Relaxed structures: Pd(001) on Ca-ended CaSnO3(010) (orthorhombic perovskite structure)

The metal film is strained to fit the substrate, and the learned potential PET-MAD placed it. DFT then relaxed the substrate's upper half and the film's two nearest planes, with the rest of the film rigid.

The strained film alone (36 Pd atoms), relaxed in r2SCAN+rVV10:
36
Lattice="5.4976 5.6703 0 -5.4976 5.6703 0 0 0 33.7882" pbc="T T F"
Pd 4.641 5.653 21.889
Pd 2.811 7.555 21.886
Pd 0.999 9.459 21.889
Pd -0.021 2.742 22.099
Pd -1.829 4.654 22.098
Pd 1.895 4.799 22.1
Pd -3.657 6.551 22.099
Pd 0.095 6.715 22.086
Pd -1.732 8.62 22.079
Pd 1.867 2.835 24.127
Pd 0.034 4.722 24.13
Pd -1.777 6.633 24.126
Pd 0.034 0.947 24.198
Pd -1.802 2.838 24.198
Pd -3.615 4.746 24.199
Pd 3.692 4.731 24.193
Pd 1.861 6.614 24.195
Pd 0.049 8.53 24.189
Pd 0.039 2.84 26.246
Pd -1.793 4.73 26.246
Pd 1.872 4.73 26.246
Pd -3.626 6.62 26.246
Pd 0.039 6.62 26.246
Pd 3.704 6.62 26.246
Pd -1.793 8.51 26.246
Pd 1.872 8.51 26.246
Pd 0.039 10.4 26.246
Pd 0.039 0.95 28.192
Pd -1.793 2.84 28.192
Pd 1.872 2.84 28.192
Pd -3.626 4.73 28.192
Pd 0.039 4.73 28.192
Pd 3.704 4.73 28.192
Pd -1.793 6.62 28.192
Pd 1.872 6.62 28.192
Pd 0.039 8.51 28.192

The substrate's slab alone (16 Ca, 48 O and 16 Sn atoms), relaxed in r2SCAN+rVV10:
80
Lattice="5.4976 5.6703 0 -5.4976 5.6703 0 0 0 33.7882" pbc="T T F"
O 1.015 3.944 5.5
O -3.767 6.779 5.5
O 1.731 6.779 5.5
O 1.015 9.614 5.5
Sn 2.649 2.864 5.933
Sn -5.401 5.699 5.933
Sn 0.097 5.699 5.933
Sn 2.649 8.534 5.933
O -1.174 1.606 6.255
O -1.578 4.441 6.255
O 3.92 4.441 6.255
O -1.174 7.276 6.255
Ca -0.117 3.124 7.794
Ca -2.634 5.959 7.794
Ca 2.863 5.959 7.794
Ca -0.117 8.794 7.794
O 2.163 2.62 7.878
O -4.914 5.455 7.878
O 0.584 5.455 7.878
O 2.163 8.29 7.878
O -1.101 1.672 9.361
O -1.65 4.507 9.361
O 3.848 4.507 9.361
O -1.101 7.342 9.361
Sn -0.001 5.661 9.84
Sn -2.749 8.496 9.84
Sn 2.748 8.496 9.84
Sn -0.001 11.331 9.84
O 1.094 3.978 10.271
O -3.844 6.813 10.271
O 1.653 6.813 10.271
O 1.094 9.649 10.271
Ca 0.078 2.528 11.799
O -2.176 3.053 11.799
Ca -2.827 5.364 11.799
Ca 2.671 5.364 11.799
O -0.573 5.888 11.799
O 4.925 5.888 11.799
Ca 0.078 8.199 11.799
O -2.176 8.723 11.799
O 1.083 3.971 13.341
O -3.832 6.806 13.341
O 1.665 6.806 13.341
O 1.083 9.641 13.341
Sn 2.748 2.834 13.77
Sn -5.498 5.669 13.77
Sn 0 5.669 13.77
Sn 2.748 8.504 13.77
O -1.083 1.696 14.192
O -1.666 4.531 14.192
O 3.832 4.531 14.192
O -1.083 7.366 14.192
O 2.182 2.612 15.737
Ca -0.075 3.144 15.729
O -4.931 5.447 15.737
O 0.566 5.447 15.737
Ca -2.674 5.979 15.729
Ca 2.823 5.979 15.729
O 2.182 8.282 15.737
Ca -0.075 8.814 15.729
O -1.048 1.726 17.289
O -1.702 4.561 17.289
O 3.796 4.561 17.289
O -1.048 7.396 17.289
Sn 2.732 2.818 17.718
Sn -5.481 5.653 17.719
Sn 0.016 5.653 17.719
Sn 2.732 8.488 17.718
O 1.033 3.916 18.106
O -3.782 6.751 18.106
O 1.716 6.751 18.106
O 1.033 9.586 18.106
Ca -0.125 2.473 19.487
Ca -2.624 5.308 19.487
Ca 2.873 5.308 19.487
Ca -0.125 8.143 19.487
O -2.272 3.062 19.669
O -0.477 5.897 19.669
O 5.021 5.897 19.669
O -2.272 8.732 19.669

The strained film alone (36 Pd atoms), relaxed in r2SCAN+rVV10:
36
Lattice="5.4976 5.6703 0 -5.4976 5.6703 0 0 0 33.7882" pbc="T T F"
Pd 0.805 2.752 21.615
Pd -1.027 4.642 21.615
Pd 2.638 4.642 21.615
Pd -2.86 6.532 21.615
Pd 0.805 6.532 21.615
Pd 4.47 6.532 21.615
Pd -1.027 8.422 21.615
Pd 2.638 8.422 21.615
Pd 0.805 10.312 21.615
Pd 0.805 0.862 23.677
Pd -1.027 2.752 23.677
Pd 2.638 2.752 23.677
Pd -2.86 4.642 23.677
Pd 0.805 4.642 23.677
Pd 4.47 4.642 23.677
Pd -1.027 6.532 23.677
Pd 2.638 6.532 23.677
Pd 0.805 8.422 23.677
Pd 0.805 2.752 25.768
Pd -1.027 4.642 25.768
Pd 2.638 4.642 25.768
Pd -2.86 6.532 25.768
Pd 0.805 6.532 25.768
Pd 4.47 6.532 25.768
Pd -1.027 8.422 25.768
Pd 2.638 8.422 25.768
Pd 0.805 10.312 25.768
Pd 0.805 0.861 27.714
Pd -1.027 2.752 27.714
Pd 2.638 2.752 27.714
Pd -2.86 4.642 27.714
Pd 0.805 4.642 27.714
Pd 4.47 4.642 27.714
Pd -1.027 6.532 27.714
Pd 2.638 6.532 27.714
Pd 0.805 8.422 27.714
